Relaxed point defects in SbS2 (C2/m)

Each is one defect in a periodic cell, named by the atoms that it adds and removes. Nearby atoms may have rearranged, and its site needn't be the most stable one. Unless it was free, the lattice is the bulk crystal's, which may come from another functional.

One Sb vacancy (S32Sb15, charge -1), loosely relaxed in r2SCAN+rVV10:
47
Lattice="7.6505 -5.8648 0.0541 -1.0993 1.9549 -9.6102 7.6505 9.7746 0.0541" pbc="T T T"
S 5.645 -1.917 -8.992
S 5.645 1.923 -9.011
S 5.658 5.84 -9.02
S 5.662 9.712 -9.024
Sb 1.196 1.977 -8.855
Sb 8.892 3.944 -8.761
Sb 8.89 7.848 -8.797
Sb 8.897 0.029 -8.713
S 2.977 -0.005 -8.201
S 3.007 3.903 -8.157
S 10.687 2.016 -8.087
S 10.651 5.91 -8.098
S 7.509 -1.888 -6.154
S 7.553 9.708 -6.237
S 7.482 1.978 -6.126
S 7.574 5.864 -6.14
Sb 5.656 8.086 -5.656
Sb 5.724 -0.177 -5.628
Sb 5.664 4.003 -5.556
S 2.373 1.945 -5.24
S 10.069 -0.099 -5.133
S 10.088 3.819 -5.145
S 10.145 7.826 -5.05
S 4.305 -2.031 -4.285
S 4.159 2.128 -4.276
S 11.945 4.057 -4.327
S 4.246 5.977 -4.261
Sb 0.774 0.09 -4.037
Sb 8.441 -2.099 -3.889
Sb 8.6 1.895 -3.942
Sb 8.572 5.847 -3.909
S 6.75 -4.049 -3.36
S 6.737 7.868 -3.408
S 6.656 -0.071 -3.349
S 6.744 3.91 -3.341
S 3.465 0.001 -1.435
S 3.483 3.898 -1.366
S 11.169 5.815 -1.383
S 11.156 1.962 -1.342
Sb 5.288 -1.998 -0.757
Sb 5.244 1.945 -0.744
Sb 12.922 3.899 -0.684
Sb 5.27 5.848 -0.725
S 8.501 -0.002 -0.488
S 8.493 3.896 -0.533
S 8.486 7.88 -0.55
S 8.52 -3.82 -0.431

One Sb vacancy (S32Sb15, charge -3), relaxed in r2SCAN+rVV10:
47
Lattice="7.6505 -5.8648 0.0541 -1.0993 1.9549 -9.6102 7.6505 9.7746 0.0541" pbc="T T T"
S 5.664 9.728 -9.053
S 5.651 -1.939 -9.001
S 5.661 1.913 -9.013
S 5.66 5.881 -9.039
Sb 1.264 2.003 -8.733
Sb 8.934 3.979 -8.743
Sb 8.943 7.858 -8.726
Sb 8.935 0.043 -8.642
S 3.053 -0.012 -8.169
S 10.723 2.046 -8.128
S 3.075 3.952 -8.123
S 10.708 5.896 -8.122
S 7.422 -1.936 -6.165
S 7.485 5.865 -6.201
S 7.526 9.756 -6.203
S 7.449 1.986 -6.137
Sb 5.612 8.167 -5.572
Sb 5.578 -0.259 -5.503
Sb 5.596 3.962 -5.498
S 2.358 1.93 -5.327
S 10.108 7.67 -5.282
S 10.041 -0.046 -5.22
S 10.069 3.769 -5.233
S 11.915 4.187 -4.379
S 4.11 2.078 -4.253
S 4.188 5.992 -4.269
S 4.168 -1.917 -4.209
Sb 8.646 5.847 -4.074
Sb 0.862 0.003 -4.024
Sb 8.634 1.851 -4.007
Sb 8.418 -2.191 -3.936
S 6.734 7.834 -3.387
S 6.817 -4.056 -3.297
S 6.675 -0.085 -3.321
S 6.73 3.912 -3.342
S 11.136 1.972 -1.369
S 11.163 5.838 -1.358
S 3.481 0.018 -1.34
S 3.479 3.889 -1.337
Sb 5.298 -1.998 -0.771
Sb 12.919 3.897 -0.755
Sb 5.266 5.84 -0.795
Sb 5.246 1.938 -0.748
S 8.536 -0.007 -0.455
S 8.52 3.959 -0.509
S 8.545 7.925 -0.478
S 8.568 -3.843 -0.358

One Sb vacancy (S32Sb15, charge -2, atomic moments summing to 0.7 μB), loosely relaxed in r2SCAN+rVV10:
47
Lattice="7.6505 -5.8648 0.0541 -1.0993 1.9549 -9.6102 7.6505 9.7746 0.0541" pbc="T T T"
S 5.638 -1.935 -9.007
S 5.645 1.912 -9.018
S 5.649 5.857 -9.031
S 5.652 9.722 -9.045
Sb 1.221 1.977 -8.81
Sb 8.9 3.956 -8.756
Sb 8.901 7.847 -8.775
Sb 8.907 0.028 -8.676
S 3.002 -0.012 -8.196
S 3.028 3.91 -8.152
S 10.697 2.026 -8.115
S 10.663 5.903 -8.116
S 7.536 5.867 -6.164
S 7.572 9.714 -6.208
S 7.489 -1.883 -6.145
S 7.463 1.972 -6.129
Sb 5.683 -0.185 -5.57
Sb 5.65 8.111 -5.6
Sb 5.624 3.993 -5.516
S 2.36 1.952 -5.271
S 10.07 -0.086 -5.169
S 10.092 3.81 -5.183
S 10.165 7.78 -5.154
S 4.285 -2.04 -4.268
S 4.137 2.107 -4.255
S 11.938 4.086 -4.319
S 4.233 5.985 -4.254
Sb 0.797 0.083 -4.004
Sb 8.631 1.888 -3.976
Sb 8.594 5.856 -3.975
Sb 8.459 -2.115 -3.898
S 6.739 7.832 -3.385
S 6.771 -4.021 -3.342
S 6.674 -0.055 -3.33
S 6.75 3.907 -3.34
S 3.47 0.002 -1.401
S 11.132 1.96 -1.357
S 3.47 3.891 -1.351
S 11.153 5.826 -1.382
Sb 5.286 -1.999 -0.776
Sb 5.24 1.946 -0.755
Sb 5.262 5.85 -0.768
Sb 12.9 3.902 -0.728
S 8.512 -0.01 -0.474
S 8.494 3.914 -0.527
S 8.502 7.889 -0.528
S 8.533 -3.831 -0.406

One S vacancy (S31Sb16, charge +2), relaxed in r2SCAN+rVV10:
47
Lattice="7.6505 -5.8648 0.0541 -1.0993 1.9549 -9.6102 7.6505 9.7746 0.0541" pbc="T T T"
S 5.701 -2.066 -9.062
S 5.708 1.665 -9.064
S 5.669 9.845 -9.083
S 5.722 5.95 -8.982
Sb 8.931 0.039 -8.756
Sb 1.285 2.042 -8.802
Sb 8.941 3.963 -8.778
S 2.982 -0.121 -8.239
S 10.634 5.981 -8.246
Sb 8.719 7.827 -8.22
S 10.69 1.989 -8.137
S 3.097 3.958 -8.127
S 7.451 -1.926 -6.196
S 7.441 9.79 -6.174
S 7.456 1.953 -6.143
S 7.435 5.926 -6.125
Sb 5.632 0.034 -5.601
Sb 13.225 5.937 -5.557
Sb 5.57 3.911 -5.532
Sb 5.548 7.859 -5.455
S 2.389 1.925 -5.364
S 10.022 0.026 -5.255
S 10.008 7.761 -5.269
S 10.01 3.878 -5.249
S 4.143 -1.952 -4.298
S 4.15 1.991 -4.292
S 11.765 4.042 -4.173
S 4.137 5.875 -4.244
Sb 8.571 -1.969 -3.999
Sb 0.926 0.031 -4.037
Sb 8.578 1.905 -3.943
Sb 8.603 5.818 -3.947
S 6.748 -3.906 -3.429
S 6.713 -0.036 -3.38
S 6.731 3.939 -3.356
S 6.748 7.844 -3.304
S 3.583 0.015 -1.374
S 11.164 1.908 -1.37
S 3.563 3.835 -1.41
Sb 13.04 3.731 -0.767
Sb 5.28 5.76 -0.781
Sb 5.362 -1.95 -0.734
Sb 5.269 1.966 -0.732
S 8.55 -0.064 -0.552
S 8.566 -3.935 -0.518
S 8.621 4.119 -0.375
S 8.621 7.798 -0.38

One S vacancy (S31Sb16, charge -2), loosely relaxed in r2SCAN+rVV10:
47
Lattice="7.6505 -5.8648 0.0541 -1.0993 1.9549 -9.6102 7.6505 9.7746 0.0541" pbc="T T T"
S 5.683 -1.975 -9.03
S 5.68 1.964 -9.01
S 5.675 5.835 -9.008
S 5.683 9.734 -9.011
Sb 1.246 1.995 -8.87
Sb 8.941 0.022 -8.768
Sb 8.933 3.926 -8.702
Sb 8.917 7.855 -8.698
S 3.026 3.907 -8.19
S 3.028 0.089 -8.146
S 10.7 1.912 -8.116
S 10.707 5.897 -8.088
S 7.52 1.926 -6.15
S 7.539 6.004 -6.2
S 7.567 -2.145 -6.136
S 7.484 9.885 -6.066
Sb 13.243 5.935 -5.555
Sb 5.556 0.132 -5.462
Sb 5.568 3.822 -5.534
Sb 5.68 7.838 -5.53
S 10.036 3.806 -5.266
S 9.981 -0.213 -5.201
S 10.03 7.998 -5.18
S 4.08 2.044 -4.656
S 4.151 5.849 -4.325
S 4.172 -1.88 -4.246
S 11.801 3.969 -4.218
Sb 8.637 -2.448 -3.96
Sb 8.564 5.956 -3.989
Sb 0.94 0.413 -3.94
Sb 8.596 1.803 -3.941
S 6.809 3.917 -3.383
S 6.521 -3.909 -3.291
S 6.717 0.048 -3.316
S 6.673 7.682 -3.319
S 3.521 -0.008 -1.452
S 3.518 3.89 -1.423
S 11.168 1.936 -1.306
S 11.169 5.858 -1.29
Sb 5.292 1.914 -0.795
Sb 5.303 5.831 -0.769
Sb 5.278 -1.953 -0.731
Sb 12.932 3.889 -0.687
S 8.509 -3.869 -0.558
S 8.545 0.084 -0.47
S 8.528 7.781 -0.505
S 8.558 3.928 -0.437

One S vacancy (S31Sb16, charge -4), loosely relaxed in r2SCAN+rVV10:
47
Lattice="7.6505 -5.8648 0.0541 -1.0993 1.9549 -9.6102 7.6505 9.7746 0.0541" pbc="T T T"
S 5.678 1.896 -9.125
S 5.743 5.746 -9.109
S 5.517 -2.019 -9.01
S 5.747 9.449 -8.966
Sb 8.877 0.159 -8.783
Sb 8.988 4.078 -8.834
Sb 9.122 8.154 -8.804
Sb 1.285 2.156 -8.625
S 10.762 5.868 -8.316
S 10.748 2.024 -8.162
S 3.119 4.004 -8.172
S 3.089 0.325 -7.926
S 7.519 5.921 -6.306
S 7.443 1.915 -6.245
S 7.551 9.786 -6.231
S 7.351 -1.957 -6.11
Sb 5.673 4.052 -5.667
Sb 5.593 -0.088 -5.544
Sb 5.652 8.234 -5.467
S 10.197 7.666 -5.365
S 10.07 -0.095 -5.265
S 2.339 2.042 -5.295
S 10.034 3.785 -5.337
Sb 12.561 5.035 -4.564
S 4.16 2.129 -4.341
S 4.223 5.901 -4.332
Sb 8.755 5.72 -4.217
S 4.064 -1.6 -4.122
Sb 1.017 -0.093 -4.116
Sb 8.675 1.999 -4.126
Sb 8.461 -1.977 -3.951
S 6.778 3.9 -3.48
S 6.841 7.793 -3.367
S 6.663 0.01 -3.344
S 6.949 -4.127 -3.212
S 11.47 5.147 -2.298
S 11.232 1.811 -1.446
S 3.466 3.863 -1.409
S 3.358 0.045 -1.286
Sb 13.033 3.664 -0.902
Sb 5.301 1.785 -0.79
Sb 5.346 5.711 -0.791
Sb 4.829 -2.32 -0.687
S 8.553 0.039 -0.569
S 8.604 4.066 -0.563
S 8.421 -3.737 -0.362
S 8.595 7.918 -0.39

One S vacancy (S31Sb16, charge +1, atomic moments summing to 0.5 μB), loosely relaxed in r2SCAN+rVV10:
47
Lattice="7.6505 -5.8648 0.0541 -1.0993 1.9549 -9.6102 7.6505 9.7746 0.0541" pbc="T T T"
S 5.73 1.692 -9.061
S 5.722 9.82 -9.136
S 5.694 -2.052 -8.983
S 5.712 5.9 -9.034
Sb 1.286 2.029 -8.8
Sb 8.936 3.947 -8.773
Sb 8.9 7.838 -8.814
Sb 8.915 0.035 -8.739
S 3.009 0.003 -8.12
S 10.714 1.987 -8.138
S 3.078 3.926 -8.132
S 10.671 5.903 -8.15
S 7.459 -1.935 -6.15
S 7.441 1.957 -6.122
S 7.428 5.918 -6.126
S 7.432 9.799 -6.145
Sb 5.594 0.017 -5.54
Sb 5.592 3.952 -5.538
Sb 13.246 5.914 -5.511
Sb 5.589 7.861 -5.509
S 2.372 1.941 -5.315
S 10.019 7.772 -5.254
S 10.013 0.006 -5.236
S 10.007 3.89 -5.235
S 4.148 1.977 -4.27
S 4.128 -1.944 -4.232
S 11.766 4.017 -4.165
S 4.139 5.897 -4.245
Sb 8.56 -1.967 -3.953
Sb 0.922 0.011 -4.015
Sb 8.591 5.86 -3.954
Sb 8.565 1.927 -3.927
S 6.738 -3.899 -3.373
S 6.719 3.926 -3.351
S 6.707 -0.02 -3.339
S 6.728 7.837 -3.329
S 3.565 0.007 -1.368
S 11.168 1.913 -1.358
S 3.545 3.823 -1.392
Sb 5.276 5.769 -0.797
Sb 5.276 1.953 -0.732
Sb 13.024 3.741 -0.663
Sb 5.319 -1.953 -0.635
S 8.599 7.921 -0.581
S 8.529 -3.864 -0.484
S 8.574 -0.063 -0.547
S 8.554 3.926 -0.542

One S vacancy (S31Sb16, charge -1, atomic moments summing to 0.5 μB), loosely relaxed in r2SCAN+rVV10:
47
Lattice="7.6505 -5.8648 0.0541 -1.0993 1.9549 -9.6102 7.6505 9.7746 0.0541" pbc="T T T"
S 5.684 -2.006 -8.986
S 5.687 1.947 -8.967
S 5.664 5.864 -8.999
S 5.673 9.74 -9.016
Sb 1.239 1.987 -8.871
Sb 8.913 0.011 -8.751
Sb 8.903 3.933 -8.75
Sb 8.902 7.85 -8.733
S 3.024 3.894 -8.156
S 3.011 0.057 -8.117
S 10.678 1.96 -8.115
S 10.683 5.881 -8.095
S 7.614 -2.139 -6.223
S 7.509 1.964 -6.121
S 7.491 5.953 -6.15
S 7.473 9.793 -6.142
Sb 5.525 0.095 -5.551
Sb 13.318 5.892 -5.568
Sb 5.526 3.782 -5.523
Sb 5.665 7.794 -5.523
S 9.998 -0.005 -5.214
S 10.043 3.852 -5.207
S 10.016 7.873 -5.219
S 4.138 1.901 -4.53
S 4.174 -1.864 -4.303
S 4.143 5.782 -4.262
S 11.83 3.996 -4.192
Sb 1.037 0.204 -4.058
Sb 8.508 -1.999 -3.986
Sb 8.621 1.982 -3.934
Sb 8.523 5.921 -3.933
S 6.666 -3.899 -3.368
S 6.787 -0.159 -3.39
S 6.74 3.935 -3.359
S 6.731 7.817 -3.328
S 3.542 -0.026 -1.426
S 3.518 3.863 -1.389
S 11.152 1.948 -1.335
S 11.177 5.874 -1.306
Sb 5.288 5.847 -0.75
Sb 5.293 -1.968 -0.681
Sb 5.289 1.94 -0.739
Sb 12.932 3.897 -0.679
S 8.502 -3.859 -0.524
S 8.53 0.029 -0.467
S 8.522 3.94 -0.474
S 8.517 7.801 -0.515

One S vacancy (S31Sb16, charge -3, atomic moments summing to 0.5 μB), relaxed in r2SCAN+rVV10:
47
Lattice="7.6505 -5.8648 0.0541 -1.0993 1.9549 -9.6102 7.6505 9.7746 0.0541" pbc="T T T"
S 5.692 1.898 -9.117
S 5.753 5.748 -9.098
S 5.556 -2.03 -8.994
Sb 8.952 4.051 -8.869
S 5.76 9.474 -8.948
Sb 8.891 0.147 -8.792
Sb 9.124 8.159 -8.824
Sb 1.271 2.15 -8.671
S 10.73 5.877 -8.316
S 10.736 2.03 -8.151
S 3.108 3.998 -8.171
S 3.078 0.296 -7.931
S 7.445 1.905 -6.233
S 7.452 6.026 -6.239
S 7.551 9.783 -6.197
S 7.397 -1.962 -6.133
Sb 5.65 -0.137 -5.617
Sb 5.595 3.929 -5.632
Sb 5.778 8.026 -5.623
S 10.069 -0.025 -5.276
S 2.327 2.048 -5.313
S 9.967 3.893 -5.305
S 10.141 7.654 -5.341
Sb 12.597 5.108 -4.511
S 4.141 2.089 -4.346
S 4.227 5.866 -4.346
S 4.13 -1.784 -4.203
Sb 0.977 -0.03 -4.062
Sb 8.634 2.037 -4.092
Sb 8.726 5.746 -4.123
Sb 8.521 -1.921 -3.969
S 6.741 3.894 -3.461
S 6.66 -0.015 -3.383
S 6.735 7.918 -3.377
S 6.953 -4.036 -3.188
S 11.468 5.129 -2.302
S 11.245 1.814 -1.431
S 3.495 3.869 -1.407
S 3.396 0.027 -1.31
Sb 13.056 3.675 -0.857
Sb 5.326 1.79 -0.77
Sb 5.358 5.716 -0.764
Sb 4.859 -2.296 -0.675
S 8.551 0.033 -0.585
S 8.596 4.046 -0.59
S 8.449 -3.761 -0.373
S 8.584 7.929 -0.418

One interstitial Sb atom (S32Sb17, charge +1), loosely relaxed in r2SCAN+rVV10:
49
Lattice="7.6505 -5.8648 0.0541 -1.0993 1.9549 -9.6102 7.6505 9.7746 0.0541" pbc="T T T"
S 5.73 5.782 -9.129
S 5.662 9.833 -9.114
S 5.693 -1.99 -9.007
S 5.722 1.908 -9
Sb 1.262 2.116 -8.768
Sb 8.985 3.771 -8.751
Sb 9.002 0.014 -8.706
S 10.897 1.939 -8.158
S 3.075 0.004 -8.144
S 3.123 3.894 -8.143
S 10.707 5.921 -8.129
Sb 9.129 7.833 -7.724
S 7.512 5.779 -6.312
S 7.508 1.946 -6.199
S 7.505 -1.957 -6.107
S 7.466 9.911 -6.129
Sb 5.661 3.871 -5.659
Sb 5.609 7.845 -5.648
Sb 5.669 0.028 -5.524
Sb 13.331 5.948 -5.435
S 10.059 -0.066 -5.295
S 10.114 3.86 -5.347
S 2.424 1.938 -5.243
S 10.221 7.893 -5.118
S 4.217 5.9 -4.368
S 4.228 2.011 -4.251
S 11.877 3.801 -4.29
S 4.344 -1.796 -4.099
Sb 8.617 5.799 -4.094
Sb 8.628 1.941 -4
Sb 8.67 -1.951 -3.924
Sb 0.926 0.011 -3.939
S 6.791 3.914 -3.459
S 6.781 7.764 -3.48
S 6.807 -3.907 -3.292
S 6.83 0.066 -3.343
S 11.285 5.881 -1.674
S 3.513 -0.021 -1.355
S 11.181 1.909 -1.364
S 3.528 3.861 -1.391
Sb 5.332 5.83 -0.871
Sb 5.295 -1.959 -0.754
Sb 5.294 1.926 -0.759
Sb 12.894 3.92 -0.763
Sb 8.999 5.863 -0.77
S 8.454 3.259 -0.693
S 8.357 8.48 -0.678
S 8.582 -3.803 -0.416
S 8.602 -0.113 -0.439

One interstitial Sb atom (S32Sb17, charge +3), loosely relaxed in r2SCAN+rVV10:
49
Lattice="7.6505 -5.8648 0.0541 -1.0993 1.9549 -9.6102 7.6505 9.7746 0.0541" pbc="T T T"
S 5.626 9.562 -9.5
Sb 8.658 3.992 -9.055
S 5.567 5.99 -9.12
S 5.628 -2.13 -8.902
S 5.665 2.043 -8.908
Sb 8.752 -0.117 -8.737
Sb 8.779 8.091 -8.721
Sb 1.434 2.081 -8.504
S 10.61 2.144 -8.31
S 10.619 5.811 -8.257
S 3.101 4.057 -8.083
S 3.048 -0.022 -7.999
Sb 11.938 3.955 -7.238
S 7.561 -1.88 -6.052
S 7.578 2.045 -6.085
S 7.586 5.923 -6.069
S 7.533 9.8 -6.077
Sb 5.688 0.151 -5.518
Sb 5.725 3.948 -5.535
Sb 5.815 7.772 -5.379
Sb 5.741 -3.653 -5.327
S 10.121 0.087 -5.157
S 2.474 2.039 -5.226
S 10.174 7.741 -5.154
S 10.236 3.878 -5.066
S 4.262 2.02 -4.205
S 4.251 5.875 -4.181
S 4.268 -1.791 -4.129
Sb 1.103 0.05 -3.996
S 12.011 4.053 -4.011
Sb 8.693 -1.854 -3.858
Sb 8.6 1.928 -3.829
Sb 8.671 5.899 -3.823
S 6.775 0.053 -3.298
S 6.766 3.963 -3.306
S 6.914 -3.858 -3.205
S 6.915 7.83 -3.211
S 11.03 2.033 -1.55
S 3.36 3.795 -1.382
S 11.149 5.954 -1.268
S 3.516 -0.057 -1.195
Sb 5.122 5.645 -1.107
Sb 12.774 3.969 -0.969
Sb 5.302 1.889 -0.705
Sb 5.322 -1.966 -0.578
S 8.433 4.16 -0.571
S 8.439 -0.077 -0.504
S 8.661 8.054 -0.379
S 8.521 -3.957 -0.297

One interstitial Sb atom (S32Sb17, charge +5), loosely relaxed in r2SCAN+rVV10:
49
Lattice="7.6505 -5.8648 0.0541 -1.0993 1.9549 -9.6102 7.6505 9.7746 0.0541" pbc="T T T"
S 5.721 9.743 -9.055
S 5.764 -2.056 -8.992
S 5.722 5.458 -9.034
S 5.643 2.224 -8.939
Sb 8.951 -0.032 -8.789
Sb 1.295 2.104 -8.753
Sb 9.293 3.805 -8.319
S 2.963 4.038 -8.225
S 10.907 1.778 -8.085
S 3.194 0.048 -8.005
S 10.923 5.92 -7.975
Sb 9.259 7.892 -7.562
S 7.5 5.91 -6.275
S 7.635 9.683 -6.256
S 7.545 -1.877 -6.24
S 7.532 2.047 -6.179
Sb 5.776 0.139 -5.722
Sb 13.341 5.917 -5.716
Sb 5.563 3.899 -5.627
Sb 5.567 7.856 -5.588
S 2.396 1.998 -5.352
S 10.029 0.013 -5.266
S 10.008 3.855 -5.28
S 10.076 7.645 -5.131
S 4.332 -1.957 -4.581
S 11.843 4.043 -4.367
S 4.192 2.013 -4.349
S 4.176 5.946 -4.316
Sb 8.622 -1.948 -4.016
Sb 0.895 0.102 -3.999
Sb 8.61 1.847 -3.95
Sb 8.4 5.722 -3.983
S 6.767 -3.968 -3.508
S 6.724 0.033 -3.433
S 6.684 3.931 -3.415
S 6.75 7.814 -3.418
S 11.459 5.967 -1.574
S 3.417 3.992 -1.497
S 3.533 -0.136 -1.368
S 11.215 1.889 -1.161
Sb 5.157 1.954 -0.921
Sb 5.194 5.833 -0.881
Sb 9.212 5.809 -0.803
Sb 5.349 -1.947 -0.668
Sb 13.075 3.852 -0.652
S 8.46 8.181 -0.638
S 8.606 -3.96 -0.484
S 8.411 2.98 -0.532
S 8.415 0.609 -0.378

One interstitial Sb atom (S32Sb17, charge -1), loosely relaxed in r2SCAN+rVV10:
49
Lattice="7.6505 -5.8648 0.0541 -1.0993 1.9549 -9.6102 7.6505 9.7746 0.0541" pbc="T T T"
S 5.81 9.75 -9.163
S 5.726 -1.871 -9.108
S 5.817 1.864 -9.021
Sb 1.505 2.017 -8.953
S 5.795 5.934 -8.953
Sb 8.999 7.831 -8.813
Sb 8.997 0.055 -8.722
Sb 9.082 3.932 -8.66
S 3.135 0.116 -8.223
S 10.862 2.005 -8.069
S 3.153 3.903 -8.147
S 10.88 5.928 -8.126
Sb 6.734 -3.866 -6.811
S 7.285 9.243 -6.295
S 7.379 -1.461 -6.22
S 7.782 5.759 -6.189
S 7.515 2.05 -6.107
S 1.449 1.871 -5.764
Sb 5.673 7.345 -5.654
Sb 5.481 0.399 -5.532
Sb 5.525 3.857 -5.297
S 10.087 8.006 -5.321
S 10.111 -0.115 -5.198
S 10.136 3.686 -5.249
Sb 12.391 5.855 -4.591
S 4.102 -1.397 -4.233
Sb 0.805 -0.102 -4.195
S 11.905 3.306 -4.244
Sb 8.507 -1.986 -4.073
S 4.221 2.151 -4.129
S 4.11 5.747 -4.018
Sb 8.745 5.81 -3.97
Sb 8.633 1.889 -3.929
S 6.761 0.058 -3.371
S 6.775 7.578 -3.417
S 6.656 -3.832 -3.163
S 6.949 3.977 -3.25
S 3.653 0.142 -1.536
S 11.265 5.841 -1.396
S 11.248 1.948 -1.277
S 3.612 3.866 -1.348
Sb 5.452 -1.936 -0.792
Sb 5.354 1.986 -0.792
Sb 13.007 3.896 -0.78
Sb 5.421 5.838 -0.719
S 8.671 7.757 -0.625
S 8.61 -3.663 -0.529
S 8.689 0.072 -0.46
S 8.653 3.916 -0.427

One interstitial Sb atom (S32Sb17, charge +2, atomic moments summing to 0.6 μB), loosely relaxed in r2SCAN+rVV10:
49
Lattice="7.6505 -5.8648 0.0541 -1.0993 1.9549 -9.6102 7.6505 9.7746 0.0541" pbc="T T T"
S 5.751 5.783 -9.115
S 5.676 9.854 -9.114
S 5.741 -2.016 -8.979
S 5.751 1.949 -8.978
Sb 1.302 2.122 -8.768
Sb 8.981 3.738 -8.759
Sb 9.013 0.008 -8.704
S 10.886 1.944 -8.151
S 3.145 0.014 -8.061
S 3.142 3.892 -8.134
S 10.746 5.883 -8.08
Sb 9.218 7.822 -7.67
S 7.513 5.887 -6.293
S 7.512 -1.953 -6.162
S 7.53 1.969 -6.195
S 7.506 9.821 -6.144
Sb 5.606 3.888 -5.678
Sb 5.726 0.07 -5.627
Sb 5.597 7.874 -5.605
Sb 13.321 5.93 -5.536
S 10.046 -0.019 -5.296
S 2.392 1.93 -5.294
S 10.062 3.857 -5.303
S 10.104 7.816 -5.091
S 4.202 5.865 -4.364
S 4.303 -1.852 -4.293
S 4.21 2.03 -4.332
S 11.846 3.904 -4.274
Sb 8.647 -1.941 -3.963
Sb 8.615 1.911 -3.973
Sb 8.527 5.749 -4.042
Sb 0.868 0.054 -3.914
S 6.735 3.909 -3.472
S 6.768 -3.897 -3.363
S 6.779 0.017 -3.388
S 6.748 7.799 -3.428
S 11.293 5.929 -1.575
S 3.57 -0.041 -1.351
S 11.204 1.914 -1.361
S 3.547 3.862 -1.39
Sb 5.308 5.817 -0.869
Sb 5.332 1.919 -0.75
Sb 5.338 -1.963 -0.691
S 8.455 3.273 -0.705
Sb 12.932 3.902 -0.728
Sb 8.995 5.869 -0.746
S 8.382 8.459 -0.683
S 8.613 -3.828 -0.417
S 8.614 -0.114 -0.443

One interstitial Sb atom (S32Sb17, charge +4, atomic moments summing to 0.6 μB), loosely relaxed in r2SCAN+rVV10:
49
Lattice="7.6505 -5.8648 0.0541 -1.0993 1.9549 -9.6102 7.6505 9.7746 0.0541" pbc="T T T"
S 5.715 5.422 -9.081
S 5.691 9.762 -9.06
S 5.738 -2.026 -9.014
S 5.643 2.175 -8.991
Sb 8.963 -0.047 -8.788
Sb 1.266 2.067 -8.782
Sb 9.278 3.809 -8.37
S 2.965 4.007 -8.247
S 3.167 0.072 -8.08
S 10.906 1.803 -8.101
S 10.888 5.935 -8.013
Sb 9.239 7.888 -7.541
S 7.511 5.889 -6.291
S 7.542 -1.907 -6.214
S 7.518 2.018 -6.204
S 7.571 9.765 -6.185
Sb 5.741 0.081 -5.656
Sb 5.607 3.896 -5.638
Sb 13.345 5.931 -5.606
Sb 5.59 7.867 -5.581
S 10.05 -0.018 -5.287
S 2.414 1.962 -5.318
S 10.054 3.849 -5.332
S 10.14 7.809 -5.043
S 4.375 -1.918 -4.355
S 4.215 2.011 -4.324
S 11.85 3.975 -4.336
S 4.19 5.942 -4.324
Sb 8.66 -1.953 -4.01
Sb 8.628 1.882 -3.991
Sb 8.488 5.749 -4.021
Sb 0.894 0.094 -3.947
S 6.773 -3.917 -3.424
S 6.782 0.054 -3.414
S 6.733 3.925 -3.441
S 6.767 7.793 -3.416
S 11.394 5.923 -1.614
S 3.414 3.992 -1.498
S 3.484 -0.128 -1.402
S 11.218 1.884 -1.197
Sb 5.15 1.942 -0.944
Sb 5.206 5.845 -0.893
Sb 5.288 -1.98 -0.744
Sb 13.047 3.882 -0.676
Sb 9.176 5.794 -0.692
S 8.428 8.197 -0.65
S 8.388 2.969 -0.616
S 8.588 -3.929 -0.492
S 8.421 0.569 -0.412

One interstitial S atom (S33Sb16, charge +2), loosely relaxed in r2SCAN+rVV10:
49
Lattice="7.6505 -5.8648 0.0541 -1.0993 1.9549 -9.6102 7.6505 9.7746 0.0541" pbc="T T T"
S 5.815 2.179 -9.301
S 5.852 5.607 -9.244
S 5.657 -1.884 -8.959
S 5.689 9.677 -8.998
Sb 8.831 0.011 -8.833
Sb 1.2 2.005 -8.819
Sb 9.205 3.95 -8.594
Sb 8.908 7.9 -8.638
S 2.932 3.919 -8.395
S 6.103 3.874 -8.177
S 3.03 0.125 -8.142
S 10.741 1.872 -8.127
S 10.811 5.87 -8.006
S 7.479 -1.92 -6.104
S 7.396 1.998 -6.077
S 7.386 5.826 -6.081
S 7.446 9.754 -6.128
Sb 5.645 -0.03 -5.569
Sb 13.235 5.892 -5.499
Sb 5.569 7.875 -5.505
S 10.024 -0.101 -5.178
S 2.352 1.974 -5.194
S 9.99 3.836 -5.233
Sb 5.531 3.968 -5.237
S 10.006 7.814 -5.233
S 4.149 -1.971 -4.274
S 4.128 1.856 -4.162
S 11.778 3.977 -4.212
S 4.102 6.033 -4.128
Sb 0.891 -0.014 -3.985
Sb 8.521 -1.982 -3.857
Sb 8.561 1.868 -3.918
Sb 8.572 5.847 -3.933
S 6.662 -3.939 -3.338
S 6.678 0.005 -3.337
S 6.708 7.79 -3.311
S 6.789 3.915 -3.154
S 3.315 -0.129 -1.49
S 3.376 3.974 -1.519
S 11.276 2.018 -1.306
S 11.197 5.83 -1.255
Sb 4.834 1.91 -1.216
Sb 5.157 -2.093 -0.763
Sb 5.21 6.017 -0.831
S 8.673 -0.009 -0.711
Sb 13.08 3.922 -0.583
S 8.455 -3.876 -0.522
S 8.759 4.015 -0.543
S 8.547 7.694 -0.467
